Relaxed structures: P-1 In4Sn3O12(001) on P63/mmc InSe(0001)

3 cells of In4Sn3O12(001) on 8 of InSe(0001), with [110] along [11-20]; the film is strained by +0.2% and −2.2% in the plane and +1.4% along its normal. The learned potential PET-MAD placed the film on the substrate, for up to three pairs of terminations. DFT then relaxed up to 6 Å on each side of the interface, with the rest of the substrate held and the rest of the film rigid, and the same atoms of each slab alone.

The interface (96 In, 144 O, 48 Se and 36 Sn atoms), relaxed in r2SCAN+rVV10:
324
Lattice="-8.0513 0 0 4.0256 -13.9452 0 0 0 61.44" pbc="T T F"
Se -4.019 -11.615 6.518
Se 0.006 -11.615 6.518
Se -2.007 -8.129 6.518
Se 2.019 -8.129 6.518
Se -4.019 -4.643 6.518
Se 0.006 -4.643 6.518
Se -6.032 -1.156 6.518
Se -2.006 -1.156 6.518
In -2.007 -12.775 7.787
In 2.019 -12.775 7.787
In -4.02 -9.289 7.787
In 0.006 -9.289 7.787
In -6.033 -5.803 7.787
In -2.007 -5.803 7.787
In -4.02 -2.317 7.787
In 0.006 -2.317 7.787
In -2.013 -12.783 10.585
In 2.013 -12.783 10.585
In -4.026 -9.297 10.585
In 0 -9.297 10.585
In -6.038 -5.81 10.585
In -2.013 -5.81 10.585
In -4.026 -2.324 10.585
In 0 -2.324 10.585
Se -4.026 -11.621 11.852
Se 0 -11.621 11.852
Se -2.013 -8.135 11.852
Se 2.013 -8.135 11.852
Se -4.026 -4.648 11.852
Se 0 -4.648 11.852
Se -6.038 -1.162 11.852
Se -2.013 -1.162 11.852
Se -2.013 -12.783 14.982
Se 2.013 -12.783 14.982
Se -4.026 -9.297 14.982
Se 0 -9.297 14.982
Se -6.038 -5.81 14.982
Se -2.013 -5.81 14.982
Se -4.026 -2.324 14.982
Se 0 -2.324 14.982
In -4.026 -11.621 16.249
In 0 -11.621 16.249
In -2.013 -8.135 16.249
In 2.013 -8.135 16.249
In -4.026 -4.648 16.249
In 0 -4.648 16.249
In -6.038 -1.162 16.249
In -2.013 -1.162 16.249
In -4.026 -11.621 19.04
In 0 -11.621 19.04
In -2.013 -8.135 19.04
In 2.013 -8.135 19.04
In -4.026 -4.648 19.04
In 0 -4.648 19.04
In -6.038 -1.162 19.04
In -2.013 -1.162 19.04
Se -2.013 -12.783 20.308
Se 2.013 -12.783 20.308
Se -4.026 -9.297 20.308
Se 0 -9.297 20.308
Se -6.038 -5.81 20.308
Se -2.013 -5.81 20.308
Se -4.026 -2.324 20.308
Se 0 -2.324 20.308
Se -4.026 -11.621 23.437
Se 0 -11.621 23.437
Se -2.013 -8.135 23.437
Se 2.013 -8.135 23.437
Se -4.026 -4.648 23.437
Se 0 -4.648 23.437
Se -6.038 -1.162 23.437
Se -2.013 -1.162 23.437
In -2.018 -12.785 24.7
In 2.019 -12.786 24.707
In -4.019 -9.296 24.715
In -0.005 -9.294 24.732
In -6.038 -5.798 24.698
In -2.014 -5.808 24.718
In -4.029 -2.326 24.659
In -0.002 -2.328 24.698
In -4.05 -2.368 27.386
In -2.018 -12.834 27.492
In 2.023 -12.808 27.508
In -3.959 -9.313 27.533
In -2.047 -5.811 27.509
In -6.007 -5.708 27.476
In -0.043 -2.34 27.476
In -0.076 -9.302 27.56
Se 2.022 -8.079 28.658
Se -6.042 -1.231 28.699
Se -2.091 -1.21 28.698
Se 0 -11.668 28.76
Se -4.017 -11.639 28.825
Se -0.015 -4.659 28.752
Se -4.021 -4.601 28.768
Se -2.022 -8.102 28.866
O -5.039 -5.694 31.232
O -1.073 -10.247 31.283
O -0.884 -1.041 31.259
O -2.202 -4.81 31.43
O 1.785 -9.53 31.483
O -6.216 -0.115 31.514
In -1.473 -12.15 31.605
In -5.545 -7.58 31.56
In -1.473 -2.891 31.603
O 0.394 -13.513 32.044
O -3.697 -8.873 32.022
O 0.369 -4.221 32.051
Sn -4.814 -10.511 32.419
Sn -0.787 -5.845 32.397
Sn -4.797 -1.185 32.416
O 0.402 -7.415 32.529
O -3.613 -2.762 32.533
O -3.604 -12.055 32.603
In 0.032 -9.64 32.897
In -4.006 -5.004 32.853
In 0.063 -0.332 32.913
O -2.403 -6.506 33.406
O -6.397 -1.868 33.446
O 1.658 -11.16 33.498
O -0.98 -11.859 33.706
O -5.04 -7.23 33.676
O -1.006 -2.593 33.707
Sn -3.3 -8.211 33.938
Sn 0.747 -12.869 33.966
Sn 0.737 -3.572 33.958
O 2.441 -13.893 34.349
O -1.599 -9.22 34.341
O -5.621 -4.596 34.336
O -4.214 -10.009 34.423
O -0.201 -5.385 34.411
O -4.212 -0.729 34.42
In -2.754 -11.589 34.74
In 1.269 -6.945 34.734
In -2.758 -2.311 34.746
O -3.162 -4.401 34.943
O -3.143 -13.688 34.962
O 0.864 -9.034 34.954
In 2.214 -10.395 35.804
In -1.812 -5.745 35.812
In -5.832 -1.102 35.815
O 1.041 -12.243 35.921
O -2.998 -7.572 35.898
O -7.013 -2.939 35.91
Sn 3.158 -13.713 36.294
Sn -0.87 -9.062 36.288
Sn -4.894 -4.423 36.285
O -4.29 -11.797 36.447
O -1.616 -11.013 36.431
O -5.646 -6.368 36.431
O -4.29 -2.507 36.449
O -1.618 -1.72 36.435
O -0.269 -7.148 36.452
O -0.757 -13.937 37.402
O -4.782 -9.289 37.402
O -0.756 -4.64 37.402
O 0.608 -10.08 37.464
O -3.418 -5.432 37.464
O -7.444 -0.783 37.464
Sn -0.155 -12.029 37.57
Sn -4.181 -7.38 37.57
Sn -0.155 -2.732 37.57
O 1.999 -13.574 38.025
O -2.026 -8.926 38.025
O -6.052 -4.277 38.025
In -3.274 -10.702 38.066
In 0.751 -6.053 38.066
In -3.274 -1.405 38.066
O -1.917 -12.062 38.865
O 2.108 -7.413 38.865
O -1.917 -2.765 38.865
In 1.769 -9.571 39.172
In -2.256 -4.922 39.172
In -6.282 -0.274 39.172
O -4.825 -11.128 39.423
O -0.8 -6.479 39.423
O -4.826 -1.831 39.423
O 0.604 -11.879 39.526
O -3.422 -7.231 39.526
O 0.604 -2.582 39.526
Sn 2.339 -12.861 39.969
Sn -1.686 -8.212 39.969
Sn -5.712 -3.564 39.969
O -0.01 -9.313 40.341
O -4.036 -4.665 40.341
O -0.01 -0.017 40.341
O -2.666 -9.898 40.633
O 1.36 -5.25 40.633
O -2.666 -0.601 40.633
In -1.117 -11.447 40.79
In -5.143 -6.798 40.79
In -1.117 -2.15 40.79
O -1.421 -13.617 41.112
O -5.447 -8.969 41.112
O -1.421 -4.321 41.112
O 2.701 -12.085 41.872
O -1.325 -7.437 41.872
O -5.35 -2.788 41.872
Sn -4.206 -10.331 41.955
Sn -0.18 -5.682 41.955
Sn -4.206 -1.034 41.955
In -3.341 -13.68 42.414
In 0.685 -9.031 42.414
In -3.341 -4.383 42.414
O -2.745 -11.702 42.619
O -0.156 -11.003 42.597
O 1.28 -7.053 42.619
O -4.182 -6.355 42.597
O -2.745 -2.405 42.619
O -0.156 -1.706 42.597
O 2.327 -10.052 43.519
O -3.132 -9.353 43.503
O -1.698 -5.404 43.519
O 0.893 -4.704 43.503
O -5.724 -0.756 43.519
O -3.132 -0.056 43.503
In 1.484 -12.021 43.703
In -2.541 -7.373 43.703
In -6.567 -2.724 43.703
O 3.499 -13.619 44.247
Sn -1.672 -10.723 44.166
O -0.526 -8.971 44.247
Sn -5.698 -6.075 44.166
O -4.552 -4.322 44.247
Sn -1.672 -1.426 44.166
O -0.433 -12.086 45.008
O -4.458 -7.437 45.008
O -0.433 -2.789 45.008
In -4.763 -9.608 45.326
In -0.737 -4.96 45.326
In -4.763 -0.311 45.326
O -3.214 -11.158 45.486
O 0.812 -6.51 45.486
O -3.214 -1.861 45.486
O 2.178 -11.744 45.777
O -1.847 -7.096 45.777
O -5.873 -2.447 45.777
Sn -4.195 -12.842 46.15
Sn -0.169 -8.194 46.15
Sn -4.195 -3.545 46.15
O -2.457 -13.823 46.592
O 1.569 -9.174 46.592
O -2.457 -4.526 46.592
O -1.058 -9.926 46.696
O -5.084 -5.278 46.696
O -1.058 -0.63 46.696
In 0.402 -11.481 46.947
In -3.623 -6.833 46.947
In 0.402 -2.184 46.947
O 0.058 -13.637 47.253
O -3.968 -8.989 47.253
O 0.058 -4.341 47.253
O -3.856 -12.129 48.095
In -2.611 -10.35 48.052
O 0.17 -7.48 48.095
In 1.415 -5.702 48.052
O -3.856 -2.832 48.095
In -2.611 -1.053 48.052
Sn -1.701 -13.671 48.549
Sn 2.325 -9.022 48.549
Sn -1.701 -4.374 48.549
O -1.101 -11.762 48.717
O 1.565 -10.972 48.654
O -5.126 -7.113 48.717
O -2.461 -6.323 48.654
O -1.101 -2.465 48.717
O -6.487 -1.675 48.654
O 2.43 -13.888 49.653
O -4.257 -10.031 49.714
O -1.595 -9.24 49.653
O -0.231 -5.383 49.714
O -5.621 -4.591 49.653
O -4.257 -0.735 49.714
Sn 3.042 -11.976 49.842
Sn -0.984 -7.328 49.842
Sn -5.01 -2.68 49.842
O -2.902 -13.465 50.216
O 1.124 -8.817 50.216
O -2.902 -4.168 50.216
In -0.048 -10.654 50.3
In -4.073 -6.005 50.3
In -0.048 -1.357 50.3
O 1.308 -11.991 51.172
O -2.717 -7.343 51.172
O -6.743 -2.695 51.172
In -3.106 -9.431 51.386
In 0.92 -4.782 51.386
In -3.106 -0.134 51.386
O -1.654 -11.008 51.704
O -5.679 -6.359 51.704
O -1.654 -1.711 51.704
O -4.288 -11.819 51.804
O -0.262 -7.171 51.804
O -4.288 -2.522 51.804
Sn -2.58 -12.825 52.166
Sn 1.445 -8.177 52.166
Sn -2.58 -3.529 52.166
O -0.841 -13.81 52.424
O -4.867 -9.162 52.424
O -0.841 -4.513 52.424
O 0.564 -9.896 52.707
O -3.462 -5.248 52.707
O -7.487 -0.599 52.707
In 2.157 -11.396 53.279
In -1.869 -6.747 53.279
In -5.894 -2.099 53.279
O 1.775 -13.618 53.56
O -2.251 -8.97 53.56
O -6.276 -4.321 53.56
Sn -1.053 -10.54 53.723
Sn -5.078 -5.891 53.723
Sn -1.053 -1.243 53.723
O -2.209 -12.162 54.083
O 1.816 -7.514 54.083
O -2.209 -2.865 54.083
In -0.359 -13.487 54.527
In -4.385 -8.839 54.527
In -0.359 -4.19 54.527
O 0.358 -11.576 54.697
O -3.667 -6.928 54.697
O 0.358 -2.279 54.697
O -4.862 -10.704 54.904
O -0.836 -6.056 54.904
O -4.862 -1.407 54.904

The strained slab of P-1 In4Sn3O12(001) alone (48 In, 144 O and 36 Sn atoms), relaxed in r2SCAN+rVV10:
228
Lattice="-8.0513 0 0 4.0256 -13.9452 0 0 0 38.4" pbc="T T F"
O -1.004 -10.336 7.371
O -5.03 -5.688 7.372
O -1.004 -1.04 7.371
O 1.825 -9.464 7.581
O -2.201 -4.816 7.581
O -6.227 -0.167 7.581
In -1.481 -12.199 7.739
In -5.506 -7.551 7.739
In -1.481 -2.903 7.739
O 0.365 -13.527 8.186
O -3.66 -8.879 8.186
O 0.365 -4.23 8.186
Sn -4.817 -10.494 8.553
Sn -0.792 -5.845 8.553
Sn -4.818 -1.197 8.553
O -3.63 -12.067 8.693
O 0.395 -7.418 8.693
O -3.63 -2.77 8.693
In 0.026 -9.64 8.985
In -4 -4.992 8.985
In 0.026 -0.343 8.985
O 1.623 -11.151 9.572
O -2.403 -6.503 9.572
O -6.429 -1.854 9.572
O -1.01 -11.895 9.847
O -5.036 -7.247 9.847
O -1.01 -2.598 9.847
Sn 0.734 -12.867 10.093
Sn -3.291 -8.219 10.093
Sn 0.734 -3.571 10.093
O 2.433 -13.884 10.47
O -1.593 -9.235 10.47
O -5.619 -4.587 10.47
O -4.222 -10.03 10.56
O -0.196 -5.381 10.56
O -4.222 -0.733 10.56
In -2.765 -11.605 10.88
In 1.261 -6.956 10.88
In -2.765 -2.308 10.88
O -3.162 -13.696 11.091
O 0.863 -9.047 11.091
O -3.162 -4.399 11.092
In 2.213 -10.393 11.95
In -1.812 -5.745 11.95
In -5.838 -1.097 11.95
O 1.042 -12.236 12.048
O -2.984 -7.587 12.048
O -7.009 -2.939 12.048
Sn 3.157 -13.717 12.419
Sn -0.868 -9.069 12.419
Sn -4.894 -4.42 12.419
O -4.293 -11.801 12.592
O -1.618 -11.015 12.57
O -0.267 -7.153 12.592
O -5.643 -6.367 12.57
O -4.293 -2.504 12.592
O -1.618 -1.718 12.57
O -0.753 -13.937 13.541
O -4.779 -9.289 13.541
O -0.753 -4.641 13.541
O 0.611 -10.081 13.602
O -3.415 -5.432 13.602
O -7.44 -0.784 13.602
Sn -0.152 -12.029 13.709
Sn -4.178 -7.381 13.709
Sn -0.152 -2.732 13.709
O 2.002 -13.575 14.164
In -3.271 -10.702 14.205
O -2.023 -8.926 14.164
In 0.754 -6.054 14.205
O -6.049 -4.278 14.164
In -3.271 -1.405 14.205
O -1.914 -12.062 15.004
O 2.111 -7.414 15.004
O -1.914 -2.765 15.004
In 1.773 -9.571 15.311
In -2.253 -4.923 15.311
In -6.279 -0.274 15.311
O -4.822 -11.128 15.562
O -0.797 -6.479 15.562
O -4.822 -1.831 15.562
O 0.607 -11.879 15.665
O -3.419 -7.231 15.665
O 0.607 -2.583 15.665
Sn 2.343 -12.861 16.108
Sn -1.683 -8.213 16.108
Sn -5.709 -3.564 16.108
O -0.007 -9.314 16.48
O -4.033 -4.665 16.48
O -0.007 -0.017 16.48
O -2.663 -9.898 16.772
O 1.363 -5.25 16.772
O -2.663 -0.602 16.772
In -1.114 -11.447 16.929
In -5.139 -6.799 16.929
In -1.114 -2.15 16.929
O -1.418 -13.618 17.251
O -5.444 -8.969 17.251
O -1.418 -4.321 17.251
O 2.704 -12.085 18.011
O -1.322 -7.437 18.011
O -5.347 -2.789 18.011
Sn -4.203 -10.331 18.094
Sn -0.177 -5.683 18.094
Sn -4.203 -1.034 18.094
In -3.337 -13.68 18.553
In 0.688 -9.032 18.553
In -3.337 -4.383 18.553
O -0.153 -11.003 18.736
O -4.178 -6.355 18.736
O -0.153 -1.707 18.736
O -2.742 -11.702 18.757
O 1.283 -7.054 18.757
O -2.742 -2.405 18.757
O -3.129 -9.353 19.642
O 0.896 -4.705 19.642
O -3.129 -0.056 19.642
O 2.33 -10.053 19.658
O -1.695 -5.404 19.658
O -5.721 -0.756 19.658
In 1.487 -12.021 19.842
In -2.538 -7.373 19.842
In -6.564 -2.725 19.842
Sn -1.669 -10.723 20.305
Sn -5.695 -6.075 20.305
Sn -1.669 -1.426 20.305
O 3.502 -13.619 20.386
O -0.523 -8.971 20.386
O -4.549 -4.322 20.386
O -0.429 -12.086 21.147
O -4.455 -7.438 21.147
O -0.429 -2.789 21.147
In -4.76 -9.608 21.465
In -0.734 -4.96 21.465
In -4.76 -0.311 21.465
O -3.211 -11.158 21.625
O 0.815 -6.51 21.625
O -3.211 -1.861 21.625
O 2.181 -11.744 21.916
O -1.844 -7.096 21.916
O -5.87 -2.447 21.916
Sn -4.192 -12.842 22.289
Sn -0.166 -8.194 22.289
Sn -4.192 -3.545 22.289
O -2.454 -13.823 22.731
O 1.572 -9.174 22.731
O -2.454 -4.526 22.731
O -1.055 -9.927 22.835
O -5.081 -5.278 22.835
O -1.055 -0.63 22.835
In 0.405 -11.481 23.086
In -3.62 -6.833 23.086
In 0.405 -2.184 23.086
O 0.061 -13.638 23.392
O -3.964 -8.989 23.392
O 0.061 -4.341 23.392
O -3.852 -12.129 24.233
In -2.608 -10.351 24.191
O 0.173 -7.481 24.233
In 1.418 -5.702 24.191
O -3.852 -2.832 24.233
In -2.608 -1.054 24.191
Sn -1.697 -13.671 24.688
Sn 2.328 -9.022 24.688
Sn -1.698 -4.374 24.688
O 1.568 -10.972 24.793
O -2.458 -6.324 24.793
O -6.483 -1.675 24.793
O -1.097 -11.762 24.855
O -5.123 -7.114 24.855
O -1.097 -2.465 24.855
O 2.433 -13.888 25.792
O -1.592 -9.24 25.792
O -5.618 -4.592 25.792
O -4.254 -10.032 25.853
O -0.228 -5.383 25.853
O -4.254 -0.735 25.853
Sn 3.045 -11.977 25.981
Sn -0.981 -7.328 25.981
Sn -5.006 -2.68 25.981
O -2.899 -13.466 26.355
In -0.044 -10.654 26.439
O 1.127 -8.817 26.355
In -4.07 -6.006 26.439
O -2.899 -4.169 26.355
In -0.044 -1.357 26.439
O 1.311 -11.992 27.31
O -2.714 -7.343 27.31
O -6.74 -2.695 27.31
In -3.103 -9.431 27.525
In 0.923 -4.783 27.525
In -3.103 -0.134 27.525
O -1.65 -11.008 27.843
O -5.676 -6.36 27.843
O -1.65 -1.711 27.843
O -4.284 -11.82 27.942
O -0.259 -7.171 27.942
O -4.284 -2.523 27.942
Sn -2.577 -12.826 28.305
Sn 1.448 -8.177 28.305
Sn -2.577 -3.529 28.305
O -0.838 -13.81 28.563
O -4.864 -9.162 28.563
O -0.838 -4.513 28.563
O 0.567 -9.896 28.846
O -3.458 -5.248 28.846
O -7.484 -0.6 28.846
In 2.16 -11.396 29.418
In -1.866 -6.748 29.418
In -5.891 -2.099 29.418
O 1.778 -13.618 29.699
O -2.248 -8.97 29.699
O -6.273 -4.322 29.699
Sn -1.049 -10.54 29.862
Sn -5.075 -5.892 29.862
Sn -1.05 -1.243 29.862
O -2.206 -12.162 30.222
O 1.819 -7.514 30.222
O -2.206 -2.866 30.222
In -0.356 -13.488 30.665
In -4.381 -8.839 30.665
In -0.356 -4.191 30.665
O 0.361 -11.576 30.836
O -3.664 -6.928 30.836
O 0.361 -2.279 30.836
O -4.859 -10.704 31.043
O -0.833 -6.056 31.043
O -4.859 -1.408 31.043
